Relaxed structures from a DFT study of these cases:
- an O vacancy near the interface of amorphous HfO2 on amorphous InGa3Zn2O8
- an O vacancy with 2 La in place of 2 Hf beside it near the interface of amorphous HfO2 on amorphous InGa3Zn2O8

They can include metastable forms and reference structures, such as a clean host or a free molecule. Learned potentials proposed many of the starting structures, and made any amorphous part.

A periodic cell (Ga30Hf38In10La2O159Zn20, charge +4), relaxed in r2SCAN:
259
Lattice="11 0 0 0 11 0 0 0 25.96" pbc="T T T"
O 6.357 8.201 0
Ga 0.831 4.743 0.256
O 0.574 1.287 0.418
Ga 1.831 9.271 0.566
O 4.54 5.661 0.713
O 4.332 10.949 0.683
O 0.549 7.964 0.788
O 3.494 8.399 0.903
Zn 4.752 1.869 0.989
O 10.249 5.76 0.969
In 9.693 2.392 1.11
O 7.596 9.912 1.316
O 7.253 5.844 1.644
Zn 7.225 0.794 1.73
O 1.87 5.488 1.677
Zn 7.131 7.917 1.782
In 9.806 9.822 1.803
O 1.07 10.329 1.917
Zn 5.769 4.553 2.04
Ga 1.424 1.306 2.116
O 6.241 2.587 2.142
Ga 4.554 9.748 2.105
O 3.181 2.026 2.175
Ga 0.578 6.761 2.272
O 9.05 7.832 2.272
O 0.626 3.082 2.362
O 9.298 0.809 2.479
Ga 8.946 5.54 2.518
In 3.527 6.754 2.471
O 8.879 3.669 2.575
Zn 2.724 3.848 2.716
O 5.326 8.085 2.823
O 5.836 0.072 3.052
O 1.763 7.857 3.162
O 4.348 4.9 3.37
O 3.397 10.163 3.474
O 10.629 5.809 3.556
Zn 4.101 1.009 3.7
Zn 7.551 2.821 3.669
Ga 1.528 9.68 3.702
Ga 0.295 4.111 3.903
O 1.225 0.798 4.015
O 10.381 9.66 3.96
O 8.191 6.098 4.206
In 9.134 7.972 4.443
In 10.154 0.834 4.498
O 2.025 4.351 4.577
Ga 6.828 10.698 4.553
Ga 5.555 7.906 4.685
O 7.192 8.927 4.693
O 3.644 6.957 4.798
O 8.114 1.031 4.979
O 10.395 3.004 5.053
O 3.781 2.033 5.234
O 6.693 3.586 5.155
Ga 3.635 5.09 5.178
Ga 7.306 5.237 5.527
O 1.722 9.433 5.569
O 6 6.49 5.737
In 1.984 1.295 5.971
Ga 2.914 8.149 5.981
O 6.021 0.314 6.087
Zn 5.182 2.856 6.222
O 4.718 8.785 6.332
O 9.848 7.985 6.384
O 10.92 0.415 6.54
Zn 0.098 9.418 6.646
Ga 7.633 1.175 6.842
Ga 10.607 3.457 6.818
O 4.229 4.53 6.857
O 8.062 5.341 7.232
Ga 4.88 10.436 7.205
O 10.694 5.225 7.276
O 3.185 0.162 7.354
O 1.203 2.688 7.363
Zn 5.976 7.406 7.382
O 2.245 7.433 7.519
O 9.239 2.392 7.578
Ga 9.33 6.687 7.554
O 6.474 2.389 7.659
O 8.503 10.865 7.917
Zn 1.178 5.92 8.133
Ga 10.134 0.752 8.276
O 7.597 7.795 8.385
In 7.851 3.728 8.622
O 0.541 10.001 8.645
O 5.939 10.542 8.729
Ga 4.475 4.748 8.768
O 4.857 6.752 8.835
Ga 2.341 10.507 8.844
Zn 2.152 2.743 8.955
Ga 7.692 9.568 9.047
O 10.402 7.165 9.093
Ga 3.157 7.487 9.143
O 4.107 2.94 9.251
O 3.685 9.321 9.346
Zn 5.765 1.581 9.35
O 2.685 5.5 9.406
O 6.254 4.734 9.737
O 2.22 0.919 9.978
Ga 0.005 8.816 10.012
O 10.221 1.283 10.109
O 9.181 4.48 10.055
O 7.452 2.181 10.208
In 6.551 6.822 10.235
O 1.738 7.83 10.314
O 9.195 9.447 10.303
Ga 9.683 6.179 10.487
Ga 4.981 10.01 10.557
O 1.516 3.386 10.721
O 6.589 9.026 10.663
O 5.083 0.771 11.026
Zn 0.809 0.548 11.207
Ga 2.151 5.168 11.228
Ga 8.714 1.309 11.292
In 3.563 2.16 11.281
In 10.602 3.486 11.407
O 0.186 5.642 11.443
O 8.316 6.975 11.39
Zn 7.24 3.695 11.466
O 0.72 9.566 11.698
O 3.662 4.172 11.843
O 5.263 6.78 11.878
Ga 8.203 8.997 11.914
Ga 2.264 8.396 12.044
O 3.902 9.366 12.194
O 8.126 0.017 12.406
O 8.874 2.894 12.364
Ga 4.901 5.204 12.646
O 2.497 6.543 12.609
O 10.94 1.044 12.85
O 2.69 1.168 12.872
O 6.389 4.178 13.077
Zn 5.364 8.221 13.143
O 9.591 8.498 13.231
Zn 10.614 10.16 13.306
O 7.004 9.086 13.426
O 0.37 3.8 13.478
La 0.113 6.638 13.604
Zn 3.324 10.508 13.682
Hf 1.278 2.123 14
O 1.928 8.459 14.114
Hf 7.064 0.196 14.252
O 4.333 5.224 14.453
O 5.563 1.806 14.565
Zn 8.363 8.264 14.702
Hf 3.193 6.901 14.826
La 9.236 3.696 14.857
O 8.296 1.594 15.037
O 4.905 7.923 14.985
Hf 5.615 3.79 15.061
O 10.987 10.324 15.178
O 1.588 5.79 15.329
O 9.902 5.841 15.341
O 2.731 2.502 15.419
O 5.524 10.473 15.404
O 8.241 10.129 15.517
O 2.87 10.755 15.512
O 0.172 1.872 15.667
O 7.128 4.664 15.978
Hf 9.64 0.526 16.172
Hf 4.372 1.094 16.159
Hf 1.427 9.388 16.212
O 7.656 7.568 16.341
O 2.715 7.785 16.636
Hf 5.988 8.858 16.614
O 10.816 7.898 16.715
O 4.869 3.252 16.797
Hf 0.309 5.898 16.844
O 10.717 3.898 16.924
Hf 1.635 2.828 17.106
O 5.269 7.156 17.592
O 5.754 1.027 17.674
Hf 6.785 5.781 17.693
O 10.066 10.223 17.703
Hf 9.052 8.409 17.796
O 3.188 1.681 17.933
O 9.269 1.663 17.881
O 1.93 4.646 17.958
O 7.366 9.578 18.048
O 2.002 10.006 17.985
O 4.815 9.626 18.141
O 8.21 4.202 18.382
Hf 3.487 8.081 18.497
O 0.696 1.829 18.661
O 8.146 6.793 18.744
Hf 5.113 2.72 18.79
Hf 10.122 3.426 18.832
O 10.636 5.626 18.848
O 5.713 4.744 19.077
O 1.546 7.496 19.141
Hf 9.904 0.368 19.335
Hf 6.279 10.858 19.325
Hf 2.529 0.379 19.433
O 3.661 6.333 19.604
O 10.015 8.301 19.607
O 6.768 2.048 19.844
O 8.477 4.431 19.814
Hf 1.617 5.539 19.839
O 4.49 0.858 20.052
O 3.097 9.409 20.208
O 8.232 10.747 20.243
O 0.618 10.758 20.27
O 4.044 3.343 20.413
O 0.51 3.867 20.398
Hf 9.413 6.375 20.397
O 9.626 2.091 20.543
Hf 0.837 8.713 20.632
O 6.049 9.626 21.019
Hf 4.601 5.206 21.076
O 2.232 1.579 21.183
O 0.281 6.684 21.321
Hf 7.616 3.075 21.362
O 8.066 7.529 21.382
Hf 0.41 2.21 21.584
O 2.562 5.498 21.674
O 6.505 4.762 21.776
Hf 4.276 8.966 21.928
Hf 8.027 9.488 21.861
Hf 4.11 1.935 22.009
O 5.202 7.056 21.975
O 10.198 9.361 21.988
O 8.979 5.146 22.114
O 2.203 8.318 22.214
O 6.164 2.091 22.519
O 4.128 10.895 22.547
Hf 7.09 6.479 22.828
O 4.154 3.915 22.874
O 8.636 2.615 23.074
Hf 1.562 6.626 23.092
O 0.427 3.396 23.157
O 0.337 0.846 23.273
O 7.125 8.528 23.511
O 8.599 10.624 23.522
Hf 10.607 10.051 23.788
Hf 9.57 4.304 23.898
O 3.123 1.663 24.045
O 0.28 8.102 24.002
O 4.261 8.859 24.049
Hf 7.054 2.087 24.438
O 5.782 5.848 24.422
O 3.094 6.274 24.388
O 0.27 5.688 24.533
O 8.581 6.289 24.458
Hf 3.879 10.81 24.585
O 6.036 0.203 24.658
Hf 1.212 2.105 24.678
Hf 4.079 4.384 24.782
O 1.897 10.236 24.978
O 7.977 3.811 25.133
Hf 7.43 9.832 25.122
Hf 4.621 7.355 25.344
O 5.371 2.921 25.393
Hf 10.147 7.252 25.412
O 10.617 3.419 25.531
O 2.282 3.745 25.498
O 9.534 9.301 25.542
Zn 7.203 5.444 25.748
O 8.142 1.168 25.952

A periodic cell (Ga30Hf38In10La2O159Zn20, charge +2), relaxed in r2SCAN:
259
Lattice="11 0 0 0 11 0 0 0 25.96" pbc="T T T"
Ga 0.835 4.751 0.243
O 0.587 1.285 0.41
Ga 1.827 9.272 0.562
O 4.522 5.67 0.724
O 0.611 7.91 0.733
O 4.321 10.946 0.689
O 3.487 8.403 0.919
Zn 4.765 1.862 0.993
O 10.246 5.752 0.954
In 9.69 2.401 1.099
O 7.644 9.901 1.32
O 7.247 5.847 1.647
Zn 7.25 0.799 1.731
O 1.847 5.478 1.695
Zn 7.127 7.926 1.8
In 9.771 9.835 1.816
O 1.028 10.308 1.914
Zn 5.752 4.561 2.024
Ga 1.415 1.298 2.111
O 6.214 2.606 2.148
Ga 4.547 9.745 2.114
O 3.172 2.016 2.172
Ga 0.529 6.765 2.261
O 9.137 7.808 2.289
O 0.62 3.063 2.36
O 9.313 0.834 2.49
Ga 8.932 5.542 2.512
In 3.492 6.752 2.468
O 8.891 3.672 2.58
Zn 2.714 3.838 2.711
O 5.304 8.075 2.837
O 5.813 0.052 3.06
O 1.716 7.846 3.175
O 4.327 4.902 3.376
O 3.364 10.155 3.466
Zn 7.52 2.852 3.632
O 10.613 5.79 3.559
Zn 4.094 1.002 3.689
Ga 1.506 9.674 3.702
Ga 0.276 4.098 3.882
O 1.218 0.795 4.017
O 10.367 9.682 4.003
O 8.174 6.104 4.211
In 9.138 7.968 4.436
In 10.144 0.849 4.495
Ga 6.818 10.688 4.543
O 2.001 4.327 4.588
Ga 5.547 7.893 4.682
O 7.185 8.915 4.704
O 3.622 6.949 4.806
O 8.109 1.008 4.992
O 10.388 3.001 5.058
O 3.784 2.031 5.227
O 6.707 3.577 5.167
Ga 3.606 5.077 5.168
Ga 7.298 5.236 5.528
O 1.711 9.433 5.577
O 5.984 6.484 5.748
In 1.984 1.318 5.955
Ga 2.897 8.145 5.978
O 6.012 0.301 6.085
Zn 5.18 2.857 6.212
O 4.7 8.781 6.335
O 9.84 7.981 6.388
O 10.918 0.43 6.556
Zn 0.073 9.435 6.623
Ga 7.615 1.167 6.833
Ga 10.603 3.457 6.815
O 4.213 4.527 6.855
O 8.056 5.342 7.237
Ga 4.863 10.438 7.197
O 10.68 5.22 7.297
O 3.173 0.172 7.352
O 1.209 2.708 7.356
Zn 5.96 7.419 7.38
O 2.231 7.427 7.52
O 9.238 2.4 7.588
Ga 9.32 6.689 7.559
O 6.469 2.382 7.658
O 8.49 10.869 7.925
Zn 1.179 5.907 8.126
Ga 10.12 0.758 8.278
O 7.585 7.797 8.383
In 7.84 3.723 8.62
O 0.532 9.991 8.648
O 5.923 10.529 8.724
Ga 4.467 4.747 8.756
O 4.841 6.766 8.833
Ga 2.323 10.514 8.834
Zn 2.143 2.748 8.956
Ga 7.68 9.569 9.049
O 10.384 7.16 9.105
Ga 3.141 7.489 9.142
O 4.096 2.942 9.252
O 3.661 9.325 9.347
Zn 5.765 1.579 9.352
O 2.679 5.495 9.403
O 6.235 4.743 9.709
O 2.209 0.924 9.974
Ga 0.001 8.811 10.016
O 10.213 1.279 10.111
O 9.132 4.482 10.097
O 7.45 2.186 10.213
In 6.535 6.823 10.227
O 1.728 7.813 10.321
O 9.187 9.441 10.3
Ga 9.665 6.18 10.502
Ga 4.969 10.008 10.548
O 1.494 3.396 10.713
O 6.579 9.028 10.661
O 5.074 0.764 11.023
Zn 0.8 0.547 11.205
Ga 2.137 5.169 11.226
Ga 8.709 1.321 11.301
In 3.563 2.158 11.275
In 10.595 3.488 11.439
O 8.293 6.98 11.393
Zn 7.274 3.719 11.467
O 0.167 5.644 11.456
O 0.72 9.566 11.695
O 3.644 4.167 11.845
O 5.249 6.779 11.871
Ga 8.203 8.997 11.914
Ga 2.257 8.389 12.051
O 3.897 9.361 12.186
O 8.132 0.018 12.405
O 8.875 2.892 12.39
Ga 4.884 5.202 12.642
O 2.494 6.532 12.603
O 10.95 1.054 12.847
O 2.699 1.171 12.87
O 6.373 4.181 13.056
Zn 5.366 8.222 13.136
O 9.598 8.494 13.221
Zn 10.614 10.165 13.314
O 7.006 9.086 13.418
O 0.388 3.81 13.487
La 0.119 6.636 13.631
Zn 3.335 10.514 13.672
Hf 1.286 2.123 14.003
O 1.937 8.446 14.106
Hf 7.086 0.196 14.263
O 4.342 5.224 14.454
O 5.575 1.798 14.557
Zn 8.368 8.264 14.694
Hf 3.201 6.9 14.837
La 9.27 3.696 14.918
O 4.907 7.929 14.974
O 8.3 1.603 15.059
Hf 5.629 3.783 15.052
O 0.037 10.35 15.174
O 1.604 5.78 15.335
O 2.742 2.495 15.415
O 9.924 5.848 15.368
O 5.569 10.467 15.426
O 8.305 10.134 15.479
O 2.912 10.738 15.504
O 0.174 1.895 15.664
O 7.142 4.655 15.965
Hf 9.668 0.528 16.174
Hf 4.396 1.089 16.165
Hf 1.446 9.393 16.224
O 7.666 7.576 16.325
O 2.725 7.78 16.643
Hf 5.983 8.83 16.631
O 10.831 7.913 16.699
O 4.886 3.249 16.784
O 10.759 3.916 16.933
Hf 0.35 5.921 16.879
Hf 1.667 2.852 17.114
O 5.274 7.118 17.573
O 5.765 1.021 17.672
Hf 6.782 5.744 17.709
O 10.07 10.225 17.7
Hf 9.053 8.409 17.785
O 3.212 1.69 17.93
O 9.295 1.668 17.877
O 1.958 4.67 17.968
O 7.374 9.583 18.028
O 1.992 10.052 17.971
O 4.825 9.591 18.159
O 8.254 4.197 18.363
Hf 3.495 8.043 18.527
O 0.728 1.845 18.65
O 8.139 6.793 18.734
Hf 5.138 2.723 18.794
Hf 10.153 3.432 18.841
O 10.64 5.629 18.851
O 5.745 4.71 19.068
O 1.524 7.513 19.103
Hf 9.896 0.365 19.34
Hf 6.279 10.851 19.326
Hf 2.537 0.392 19.432
O 3.657 6.35 19.643
O 10 8.309 19.596
O 6.786 2.039 19.836
O 8.492 4.428 19.804
Hf 1.633 5.577 19.869
O 4.5 0.852 20.049
O 3.087 9.415 20.197
O 8.227 10.743 20.24
O 0.618 10.768 20.262
O 4.066 3.337 20.421
O 0.53 3.873 20.397
Hf 9.406 6.381 20.39
O 9.646 2.089 20.535
Hf 0.835 8.716 20.613
O 6.045 9.619 21.017
Hf 4.581 5.208 21.091
O 2.246 1.58 21.185
O 0.28 6.7 21.302
Hf 7.608 3.083 21.36
O 8.058 7.527 21.378
Hf 0.425 2.216 21.582
O 2.529 5.465 21.704
O 6.504 4.771 21.773
Hf 4.265 8.963 21.932
Hf 8.02 9.485 21.873
Hf 4.13 1.94 22.022
O 5.194 7.057 21.991
O 10.19 9.373 21.97
O 8.99 5.148 22.101
O 2.205 8.317 22.195
O 6.182 2.076 22.51
O 4.136 10.894 22.549
Hf 7.083 6.49 22.837
O 4.169 3.901 22.885
O 8.648 2.622 23.058
Hf 1.577 6.62 23.088
O 0.434 3.394 23.155
O 0.347 0.845 23.268
O 7.131 8.528 23.511
O 8.6 10.621 23.527
Hf 10.601 10.053 23.777
Hf 9.575 4.31 23.889
O 3.131 1.659 24.049
O 0.27 8.104 23.97
O 4.246 8.856 24.047
Hf 7.079 2.089 24.446
O 5.782 5.848 24.432
O 3.095 6.271 24.386
O 8.587 6.298 24.446
O 0.272 5.686 24.516
Hf 3.891 10.807 24.59
O 6.043 0.201 24.675
Hf 1.22 2.105 24.678
Hf 4.093 4.382 24.776
O 1.905 10.237 24.977
O 7.979 3.831 25.108
Hf 7.434 9.829 25.159
O 5.381 2.92 25.395
Hf 10.159 7.26 25.398
Hf 4.623 7.36 25.359
O 10.624 3.421 25.522
O 2.287 3.748 25.496
O 9.555 9.294 25.534
Zn 7.218 5.46 25.752
O 8.18 1.198 25.924
O 6.324 8.217 25.956

A periodic cell (Ga30Hf38In10La2O159Zn20), relaxed in HSE06:
259
Lattice="11 0 0 0 11 0 0 0 25.96" pbc="T T T"
O 6.289 8.298 0.002
Ga 0.823 4.882 0.209
O 0.548 1.438 0.513
Ga 1.814 9.343 0.574
O 4.416 10.943 0.671
O 4.522 5.716 0.762
O 0.552 8.036 0.807
Zn 4.827 1.861 0.944
O 3.455 8.437 0.913
In 9.592 2.414 1
O 10.261 5.839 1.003
O 7.662 9.929 1.328
O 1.851 5.624 1.637
Zn 7.249 0.802 1.737
O 7.251 5.833 1.712
Zn 7.147 7.928 1.758
In 9.765 9.873 1.834
O 1.009 10.385 1.918
O 3.213 1.981 2.086
O 6.239 2.621 2.144
Zn 5.749 4.574 2.052
Ga 4.573 9.766 2.094
Ga 1.414 1.372 2.172
Zn 2.743 3.885 2.279
Ga 0.509 6.832 2.29
O 9.135 7.846 2.311
In 3.488 6.825 2.43
O 9.314 0.889 2.492
O 8.956 3.669 2.53
Ga 8.982 5.53 2.53
O 0.909 3.205 2.61
O 5.336 8.116 2.793
O 5.816 0.073 3.066
O 1.706 7.892 3.219
O 4.175 4.815 3.302
O 3.361 10.171 3.424
Zn 4.078 1.026 3.642
Zn 7.592 2.867 3.596
O 10.672 5.8 3.59
Ga 1.489 9.733 3.67
O 1.194 0.793 4.038
O 10.325 9.715 4.006
Ga 0.45 4.204 4.095
O 8.251 6.092 4.228
In 9.129 7.983 4.447
In 10.123 0.875 4.51
Ga 6.813 10.701 4.539
Ga 5.58 7.914 4.637
O 3.724 6.99 4.668
O 7.197 8.936 4.696
O 8.088 1.014 5.006
O 10.443 3.005 5.086
O 6.722 3.625 5.076
Ga 3.738 5.114 5.096
O 3.728 1.984 5.214
O 1.913 4.753 5.182
Ga 7.359 5.245 5.547
O 1.704 9.496 5.536
O 6.013 6.476 5.667
Ga 2.886 8.169 5.806
In 1.971 1.2 5.981
O 5.96 0.3 6.056
Zn 5.21 2.807 6.083
O 4.67 8.782 6.245
O 9.88 7.888 6.371
O 10.805 0.381 6.579
Zn 0.064 9.386 6.6
O 4.373 4.5 6.728
Ga 7.561 1.156 6.84
Ga 10.604 3.305 6.893
Zn 1.685 5.328 7.069
Ga 4.788 10.42 7.123
O 8.141 5.338 7.233
O 1.267 2.619 7.314
O 10.792 5.08 7.294
O 2.184 7.319 7.252
Zn 5.883 7.358 7.327
O 3.085 0.049 7.375
Ga 9.611 6.49 7.507
O 9.179 2.348 7.621
O 6.425 2.392 7.596
O 8.323 10.822 7.927
Ga 9.971 0.661 8.299
O 7.314 7.841 8.452
In 7.772 3.718 8.623
O 0.424 9.862 8.607
Ga 4.449 4.62 8.65
O 4.731 6.674 8.733
O 5.696 10.509 8.714
O 2.603 5.122 8.804
Ga 3.023 7.295 8.883
Ga 2.2 10.433 8.872
Zn 2.12 2.63 9.039
Ga 7.424 9.568 9.079
O 10.183 7.202 9.176
Zn 5.621 1.52 9.306
O 4.085 2.868 9.347
O 3.378 9.152 9.486
O 6.142 4.729 9.614
O 2.105 0.858 9.953
Ga 10.645 8.86 9.967
O 10.043 1.087 10.118
O 7.313 2.138 10.118
O 0.805 3.527 10.166
O 8.886 4.554 10.16
In 6.356 6.826 10.199
O 8.944 9.492 10.305
O 2.025 7.039 10.377
Ga 1.657 5.156 10.507
Ga 9.442 6.232 10.562
Ga 4.759 9.985 10.602
O 6.369 9.05 10.7
O 4.968 0.731 11.033
Zn 0.729 0.658 11.174
Ga 8.522 1.291 11.256
Zn 6.947 3.647 11.427
O 8.07 7.048 11.406
O 10.957 5.71 11.492
O 0.758 9.219 11.451
In 3.89 2.41 11.556
In 10.335 3.591 11.556
O 2.921 4.326 11.606
Ga 2.347 8.21 11.795
O 5.14 6.701 11.857
Ga 8.054 8.998 11.947
O 3.774 9.361 12.213
O 8.582 2.868 12.332
O 7.968 0.006 12.388
O 5.361 3.747 12.534
Ga 4.089 5.378 12.519
O 2.669 1.351 12.841
O 10.994 0.859 12.868
O 2.638 6.749 12.916
Zn 5.331 8.112 13.147
O 9.572 8.453 13.161
Zn 10.707 9.994 13.323
O 0.207 3.735 13.489
O 6.94 9.039 13.462
Zn 3.184 10.599 13.609
La 0.197 6.587 13.683
Hf 1.175 2.117 14.053
Hf 7.021 0.183 14.277
O 5.473 1.705 14.45
O 4.153 5.249 14.385
O 1.743 8.465 14.416
Zn 8.383 8.261 14.689
Hf 5.393 3.756 14.82
O 8.24 1.579 15.043
Hf 3.157 7.005 14.983
O 4.902 7.948 15.003
O 10.955 10.357 15.193
O 2.637 2.542 15.426
La 9.129 3.766 15.353
O 6.905 4.79 15.443
O 1.625 5.742 15.395
O 9.989 5.905 15.42
O 8.25 10.105 15.486
O 5.541 10.464 15.5
O 2.832 10.801 15.459
O 0.101 1.89 15.727
Hf 4.363 1.079 16.147
Hf 9.596 0.518 16.164
O 7.697 7.566 16.335
Hf 1.352 9.416 16.28
O 4.895 3.174 16.614
Hf 6.001 8.811 16.662
O 2.654 7.799 16.793
O 10.824 7.947 16.796
Hf 0.411 5.974 16.941
O 10.887 3.963 17.013
Hf 1.635 2.869 17.187
O 8.442 4.307 17.516
Hf 6.957 5.683 17.496
O 5.284 7.124 17.558
O 5.753 1.027 17.666
O 10.07 10.253 17.708
Hf 9.049 8.41 17.845
O 9.28 1.714 17.866
O 3.244 1.756 17.949
O 2.032 4.694 18.044
O 7.384 9.592 18.048
O 2.04 10.119 17.999
O 4.863 9.585 18.215
Hf 3.574 8.017 18.579
O 0.766 1.751 18.69
Hf 5.158 2.767 18.698
O 8.158 6.777 18.73
Hf 9.857 3.581 18.798
O 5.939 4.598 18.761
O 10.654 5.697 18.897
O 1.58 7.511 19.174
Hf 9.968 0.437 19.319
Hf 6.281 10.883 19.31
Hf 2.511 0.441 19.424
O 10.015 8.336 19.633
O 3.725 6.322 19.719
O 6.783 2.043 19.797
Hf 1.631 5.569 19.891
O 4.483 0.899 20.069
O 8.653 4.473 20.141
O 3.115 9.416 20.229
O 8.259 10.775 20.206
O 0.638 10.774 20.32
O 4.233 3.442 20.427
O 0.518 3.907 20.387
Hf 9.363 6.401 20.438
O 9.641 2.104 20.524
Hf 0.839 8.728 20.614
O 6.041 9.717 21.06
O 2.24 1.689 21.204
Hf 7.568 3.165 21.256
Hf 4.537 5.297 21.27
O 7.959 7.614 21.325
O 0.277 6.744 21.355
Hf 0.406 2.322 21.552
O 6.513 4.874 21.799
O 2.497 5.507 21.771
Hf 8.019 9.555 21.835
Hf 4.26 9.038 21.933
Hf 4.141 1.985 21.954
O 10.161 9.407 21.998
O 5.171 7.148 22.084
O 2.19 8.386 22.244
O 8.995 5.564 22.415
O 6.151 2.134 22.522
O 4.092 10.966 22.568
O 4.128 3.937 22.918
Hf 7.15 6.589 22.892
O 8.608 2.798 22.995
Hf 1.536 6.711 23.096
O 0.399 3.454 23.199
O 0.323 0.924 23.327
O 7.19 8.601 23.538
O 8.577 10.721 23.518
Hf 10.557 10.131 23.763
Hf 9.57 4.382 23.921
O 0.261 8.197 24.027
O 3.112 1.743 24.125
O 4.223 8.931 24.074
Hf 7.066 2.15 24.381
O 3.074 6.305 24.417
O 5.761 5.876 24.466
O 6.042 0.281 24.646
O 0.251 5.786 24.553
Hf 3.888 10.889 24.59
Hf 1.206 2.168 24.71
O 8.506 6.428 24.685
Hf 4.082 4.432 24.791
O 1.914 10.363 25.044
O 8.021 3.83 25.172
Hf 7.431 9.907 25.155
Hf 4.615 7.417 25.328
O 5.406 2.99 25.392
Hf 10.134 7.358 25.441
O 9.54 9.395 25.542
O 10.64 3.521 25.576
O 2.295 3.81 25.606
Zn 7.186 5.447 25.801
O 8.147 1.208 25.898
